Relaxed structures: VMoF6

A uniaxial stress strained VMoF6 along [11-20]. Positive strain is tensile. The atoms and the rest of the lattice relaxed, so that the only stress is the imposed one.

VMoF6 (R-3), spin-polarized, relaxed in HISS (our DFT code):
{"group": "R-3", "cell": {"a": 5.347, "c": 13.785}, "sites": [["F", "18f", 0.0112, 0.6014, 0.7481], ["Mo", "3b", 0, 0, 0.5], ["V", "3a", 0, 0, 0]]}

VMoF6 (R-3), spin-polarized, relaxed in LDA+U (SIESTA) (doubtful: it relaxed to a cell whose proportions differ from the given one's by over 8%):
{"group": "R-3", "cell": {"a": 4.867, "c": 13.985}, "sites": [["F", "18f", 0.0051, 0.3451, 0.7504], ["Mo", "3b", 0, 0, 0.5], ["V", "3a", 0, 0, 0]]}

VMoF6 (R-3), +0.75% uniaxial strain along [11-20], spin-polarized, relaxed in HSE06 (our DFT code):
{"group": "P-1", "cell": {"a": 5.33, "b": 5.33, "c": 5.508, "alpha": 61.34, "beta": 61.3, "gamma": 60.31}, "sites": [["F", "2i", 0.1421, 0.7594, 0.7543], ["F", "2i", 0.2401, 0.6573, 0.2447], ["F", "2i", 0.3432, 0.1424, 0.7549], ["Mo", "1h", 0.5, 0.5, 0.5], ["V", "1a", 0, 0, 0]]}

VMoF6 (R-3), +0.75% uniaxial strain along [11-20], spin-polarized, relaxed in PBEsol (our DFT code):
{"group": "P-1", "cell": {"a": 5.176, "b": 5.176, "c": 5.48, "alpha": 62.09, "beta": 62.06, "gamma": 60.31}, "sites": [["F", "2i", 0.1276, 0.7561, 0.751], ["F", "2i", 0.2432, 0.636, 0.2478], ["F", "2i", 0.3642, 0.1278, 0.7516], ["Mo", "1h", 0.5, 0.5, 0.5], ["V", "1a", 0, 0, 0]]}

VMoF6 (R-3), +0.75% uniaxial strain along [11-20], spin-polarized, relaxed in r2SCAN (our DFT code):
{"group": "P-1", "cell": {"a": 5.125, "b": 5.125, "c": 5.476, "alpha": 62.35, "beta": 62.39, "gamma": 60.34}, "sites": [["F", "2i", 0.1132, 0.3737, 0.7538], ["F", "2i", 0.2408, 0.8871, 0.2469], ["F", "2i", 0.3733, 0.7601, 0.7542], ["Mo", "1h", 0.5, 0.5, 0.5], ["V", "1a", 0, 0, 0]]}

VMoF6 (R-3), +0.75% uniaxial strain along [11-20], spin-polarized, relaxed in HISS (our DFT code):
{"group": "P-1", "cell": {"a": 5.363, "b": 5.364, "c": 5.521, "alpha": 61.2, "beta": 61.15, "gamma": 60.28}, "sites": [["F", "2i", 0.1495, 0.7593, 0.7551], ["F", "2i", 0.2404, 0.6652, 0.244], ["F", "2i", 0.3353, 0.1498, 0.7555], ["Mo", "1h", 0.5, 0.5, 0.5], ["V", "1a", 0, 0, 0]]}

VMoF6 (R-3), +1.5% uniaxial strain along [11-20], spin-polarized, relaxed in HSE06 (our DFT code):
{"group": "P-1", "cell": {"a": 5.346, "b": 5.347, "c": 5.491, "alpha": 61.41, "beta": 61.33, "gamma": 60.6}, "sites": [["F", "2i", 0.1448, 0.7594, 0.7536], ["F", "2i", 0.2398, 0.6605, 0.2445], ["F", "2i", 0.3402, 0.1454, 0.7548], ["Mo", "1h", 0.5, 0.5, 0.5], ["V", "1a", 0, 0, 0]]}

VMoF6 (R-3), +1.5% uniaxial strain along [11-20], spin-polarized, relaxed in PBEsol (our DFT code):
{"group": "P-1", "cell": {"a": 5.19, "b": 5.19, "c": 5.462, "alpha": 62.17, "beta": 62.11, "gamma": 60.61}, "sites": [["F", "2i", 0.13, 0.756, 0.7503], ["F", "2i", 0.243, 0.6386, 0.2473], ["F", "2i", 0.3617, 0.1304, 0.7515], ["Mo", "1h", 0.5, 0.5, 0.5], ["V", "1a", 0, 0, 0]]}

VMoF6 (R-3), +1.5% uniaxial strain along [11-20], spin-polarized, relaxed in r2SCAN (our DFT code):
{"group": "P-1", "cell": {"a": 5.138, "b": 5.139, "c": 5.457, "alpha": 62.5, "beta": 62.4, "gamma": 60.66}, "sites": [["F", "2i", 0.1149, 0.759, 0.7523], ["F", "2i", 0.2394, 0.6292, 0.2454], ["F", "2i", 0.3715, 0.1154, 0.7537], ["Mo", "1h", 0.5, 0.5, 0.5], ["V", "1a", 0, 0, 0]]}

VMoF6 (R-3), +1.5% uniaxial strain along [11-20], spin-polarized, relaxed in HISS (our DFT code):
{"group": "P-1", "cell": {"a": 5.383, "b": 5.383, "c": 5.506, "alpha": 61.16, "beta": 61.23, "gamma": 60.54}, "sites": [["F", "2i", 0.1533, 0.3317, 0.7555], ["F", "2i", 0.2408, 0.8472, 0.2455], ["F", "2i", 0.3311, 0.7599, 0.7561], ["Mo", "1h", 0.5, 0.5, 0.5], ["V", "1a", 0, 0, 0]]}

VMoF6 (R-3), +2.25% uniaxial strain along [11-20], spin-polarized, relaxed in HSE06 (our DFT code):
{"group": "P-1", "cell": {"a": 5.363, "b": 5.364, "c": 5.475, "alpha": 61.49, "beta": 61.36, "gamma": 60.88}, "sites": [["F", "2i", 0.1476, 0.7595, 0.7529], ["F", "2i", 0.2397, 0.6639, 0.244], ["F", "2i", 0.3371, 0.1486, 0.7546], ["Mo", "1h", 0.5, 0.5, 0.5], ["V", "1a", 0, 0, 0]]}

VMoF6 (R-3), +2.25% uniaxial strain along [11-20], spin-polarized, relaxed in PBEsol (our DFT code):
{"group": "P-1", "cell": {"a": 5.206, "b": 5.206, "c": 5.444, "alpha": 62.24, "beta": 62.16, "gamma": 60.91}, "sites": [["F", "2i", 0.1324, 0.7558, 0.7495], ["F", "2i", 0.2429, 0.6412, 0.2468], ["F", "2i", 0.359, 0.1331, 0.7514], ["Mo", "1h", 0.5, 0.5, 0.5], ["V", "1a", 0, 0, 0]]}

VMoF6 (R-3), +2.25% uniaxial strain along [11-20], spin-polarized, relaxed in r2SCAN (our DFT code):
{"group": "P-1", "cell": {"a": 5.152, "b": 5.153, "c": 5.438, "alpha": 62.6, "beta": 62.45, "gamma": 60.98}, "sites": [["F", "2i", 0.1169, 0.759, 0.7514], ["F", "2i", 0.2391, 0.6318, 0.2448], ["F", "2i", 0.3692, 0.1179, 0.7535], ["Mo", "1h", 0.5, 0.5, 0.5], ["V", "1a", 0, 0, 0]]}

VMoF6 (R-3), +2.25% uniaxial strain along [11-20], spin-polarized, relaxed in HISS (our DFT code):
{"group": "P-1", "cell": {"a": 5.401, "b": 5.401, "c": 5.491, "alpha": 61.18, "beta": 61.28, "gamma": 60.8}, "sites": [["F", "2i", 0.1568, 0.3283, 0.7554], ["F", "2i", 0.2408, 0.844, 0.2461], ["F", "2i", 0.3274, 0.76, 0.7564], ["Mo", "1h", 0.5, 0.5, 0.5], ["V", "1a", 0, 0, 0]]}

VMoF6 (R-3), +2.25% uniaxial strain along [11-20], spin-polarized, relaxed in LDA+U (SIESTA):
{"group": "P-1", "cell": {"a": 4.885, "b": 4.886, "c": 5.368, "alpha": 63.94, "beta": 63.84, "gamma": 61.24}, "sites": [["F", "2i", 0.0947, 0.7535, 0.7464], ["F", "2i", 0.2419, 0.5999, 0.2492], ["F", "2i", 0.4014, 0.0944, 0.7487], ["Mo", "1h", 0.5, 0.5, 0.5], ["V", "1a", 0, 0, 0]]}

VMoF6 (R-3), +2.25% uniaxial strain along [11-20], other dimensions held, spin-polarized, relaxed in HSE06 (our DFT code):
{"group": "P-1", "cell": {"a": 5.345, "b": 5.345, "c": 5.526, "alpha": 61.43, "beta": 61.43, "gamma": 61.11}, "sites": [["F", "2i", 0.1453, 0.3403, 0.7565], ["F", "2i", 0.2461, 0.8481, 0.2419], ["F", "2i", 0.3332, 0.7655, 0.7505], ["Mo", "1h", 0.5, 0.5, 0.5], ["V", "1a", 0, 0, 0]]}

VMoF6 (R-3), +2.25% uniaxial strain along [11-20], other dimensions held, spin-polarized, relaxed in PBEsol (our DFT code):
{"group": "P-1", "cell": {"a": 5.19, "b": 5.19, "c": 5.498, "alpha": 62.18, "beta": 62.18, "gamma": 61.11}, "sites": [["F", "2i", 0.1303, 0.3616, 0.7525], ["F", "2i", 0.2488, 0.8633, 0.2461], ["F", "2i", 0.3555, 0.7614, 0.7487], ["Mo", "1h", 0.5, 0.5, 0.5], ["V", "1a", 0, 0, 0]]}

VMoF6 (R-3), +2.25% uniaxial strain along [11-20], other dimensions held, spin-polarized, relaxed in r2SCAN (our DFT code):
{"group": "P-1", "cell": {"a": 5.142, "b": 5.142, "c": 5.496, "alpha": 62.45, "beta": 62.45, "gamma": 61.11}, "sites": [["F", "2i", 0.1159, 0.3709, 0.7549], ["F", "2i", 0.2447, 0.8788, 0.2451], ["F", "2i", 0.3654, 0.764, 0.7516], ["Mo", "1h", 0.5, 0.5, 0.5], ["V", "1a", 0, 0, 0]]}

VMoF6 (R-3), +2.25% uniaxial strain along [11-20], other dimensions held, spin-polarized, relaxed in HISS (our DFT code):
{"group": "P-1", "cell": {"a": 5.377, "b": 5.377, "c": 5.536, "alpha": 61.3, "beta": 61.3, "gamma": 61.11}, "sites": [["F", "2i", 0.1523, 0.3327, 0.7574], ["F", "2i", 0.247, 0.8402, 0.2403], ["F", "2i", 0.3248, 0.7663, 0.7502], ["Mo", "1h", 0.5, 0.5, 0.5], ["V", "1a", 0, 0, 0]]}
